Relaxed structures: GaAs0.6875P0.1875Sb0.125/Si0.125Ge0.875 on Ge(110)

Each layer is strained to the substrate's lattice, and an alloy is one quasirandom cell.

Bulk GaAs0.6875P0.1875Sb0.125, strained in its (110) plane (11 As, 16 Ga, 3 P and 2 Sb atoms), relaxed in r2SCAN+rVV10:
32
Lattice="7.9903 0 0 0 11.3 0 0 0 8.0329" pbc="T T T"
Ga 3.979 0.051 1.004
As 2.007 4.198 1.029
As 5.986 4.194 1.032
Ga 0.005 5.627 1.016
As 2.004 9.924 1.027
As 5.984 9.92 1.026
Ga 0.011 11.291 1.027
Ga 3.994 5.611 1.135
Ga 5.954 2.69 2.933
As 0.013 1.39 2.996
P 3.978 1.38 2.997
Ga 2.03 2.766 3.009
As 0.016 7.087 2.999
P 3.978 7.086 2.989
Ga 2.046 8.475 2.992
Ga 5.945 8.454 3.012
Ga 3.903 5.692 4.876
Ga 0 0.015 4.996
Ga 3.995 0.072 5.022
As 2.004 4.197 4.999
Sb 5.986 4.205 5.003
Ga 0.09 5.709 5.02
As 2.005 9.923 4.994
As 5.987 9.923 4.996
As 0.012 1.389 7.045
P 3.98 1.384 7.046
Ga 2.053 2.797 7.037
As 0.021 7.088 7.049
Sb 3.984 7.077 7.039
Ga 1.926 8.591 7.041
Ga 6.073 8.567 7.026
Ga 5.934 2.726 7.116

A superlattice of the two layers (22 As, 32 Ga, 56 Ge, 6 P, 4 Sb and 8 Si atoms), relaxed in r2SCAN:
128
Lattice="7.9903 0 0 0 11.3 0 0 0 31.9259" pbc="T T T"
Ga 3.985 0.003 1.047
As 2.016 4.203 1.047
As 5.972 4.196 1.015
Ga 0.003 5.617 1.026
Ga 3.99 5.679 1.014
As 2.016 9.838 1.008
As 5.972 9.833 1.046
Ga 0.006 11.23 0.957
Ga 5.948 2.613 2.883
As 0.013 1.301 2.963
P 3.977 1.301 3.037
Ga 2.036 2.689 2.984
As 0.015 7.018 3.039
P 3.975 7.02 2.976
Ga 2.042 8.4 2.994
Ga 5.944 8.374 3.031
Ga 3.902 5.609 4.847
Ga 3.994 0.007 5.049
As 2 4.118 4.979
Sb 5.991 4.125 4.966
Ga 0.092 5.633 5.036
As 2.002 9.866 4.983
As 5.986 9.865 4.994
Ga 7.989 11.259 4.995
As 0.011 1.323 7.047
Ga 2.053 2.728 7.021
Sb 3.983 6.998 7.016
Ga 1.926 8.519 7.022
Ga 6.071 8.494 7.011
P 3.978 1.318 7.056
Ga 5.932 2.658 7.096
As 0.02 7.018 7.052
As 2.004 4.128 9.042
As 5.986 4.125 9.047
Ga 0.004 5.556 9.042
As 5.982 9.847 9.04
As 2.003 9.85 9.043
Ga 3.979 11.278 9.031
Ga 0.009 11.22 9.063
Ga 3.992 5.538 9.152
As 0.012 1.321 11.043
P 3.978 1.312 11.012
Ga 5.949 2.625 10.953
Ga 2.033 2.697 11.018
As 0.014 7.012 11.019
P 3.979 7.008 11.012
Ga 2.046 8.396 11.004
Ga 5.943 8.378 11.014
Ga 3.903 5.629 12.916
As 2.011 4.119 13.008
Sb 5.982 4.126 13.037
Ga 0.093 5.616 13.024
As 2.011 9.837 13.003
As 5.979 9.84 12.99
Ga 0 11.214 13.033
Ga 3.994 11.292 13.019
P 3.982 1.337 15.021
As 0.025 7.053 15.013
As 0.013 1.333 15.083
Ga 2.057 2.766 15.078
Sb 3.982 7.08 15.061
Ga 1.901 8.598 15.11
Ga 6.098 8.564 15.068
Ga 5.933 2.686 15.188
Ge 3.985 0.05 17.019
Ge 1.989 4.217 17.041
Ge 0.007 5.662 17.048
Ge 6.055 9.997 17.031
Si 0.007 0.109 17.141
Ge 6.008 4.21 17.079
Ge 1.935 10.002 17.074
Ge 3.996 5.586 17.186
Ge 3.99 1.503 19.012
Ge 0.009 7.138 19.014
Ge 5.996 8.555 19.02
Si 0.009 1.483 19.06
Ge 1.959 2.893 19.094
Ge 6.035 2.865 19.103
Ge 3.989 7.142 19.063
Ge 1.997 8.577 19.065
Ge 3.968 0.04 20.991
Ge 0.031 0.051 21
Si 1.992 4.309 21.037
Ge 0.028 5.704 21.01
Ge 3.968 5.703 21.046
Si 1.996 9.955 21.03
Ge 5.997 9.956 21.02
Ge 5.999 4.312 21.058
Ge 0.011 1.46 23.021
Ge 3.986 1.485 22.982
Ge 1.992 2.913 22.994
Ge 6 2.879 23.026
Ge 0.011 7.141 22.995
Ge 3.987 7.149 23.024
Ge 1.992 8.583 23.002
Ge 6.001 8.553 23.019
Si 0.007 0.101 25.011
Ge 3.99 0.08 24.989
Ge 1.995 4.304 25.01
Ge 5.998 4.302 25.012
Ge 0.006 5.727 24.991
Ge 3.992 5.72 25.006
Ge 1.966 9.997 25.008
Ge 6.026 9.995 25.008
Si 0.009 1.462 26.944
Ge 3.987 1.483 26.992
Ge 1.964 2.883 27.013
Ge 6.027 2.852 26.986
Ge 0.01 7.139 26.987
Ge 3.987 7.147 26.983
Ge 5.998 8.549 26.995
Ge 1.994 8.578 27.011
Ge 0.03 0.085 28.918
Ge 6.003 4.31 28.948
Ge 3.967 5.688 28.943
Ge 3.966 0.054 28.983
Si 1.987 4.306 28.964
Ge 0.029 5.708 28.969
Si 1.99 9.977 28.966
Ge 6.001 9.98 28.979
Ge 5.989 2.848 30.896
Ge 1.999 2.874 30.902
Ge 1.998 8.508 30.877
Ge 5.989 8.484 30.918
Ge 0.006 1.44 30.961
Ge 3.987 1.446 31
Ge 0.008 7.079 30.995
Ge 3.984 7.079 30.953
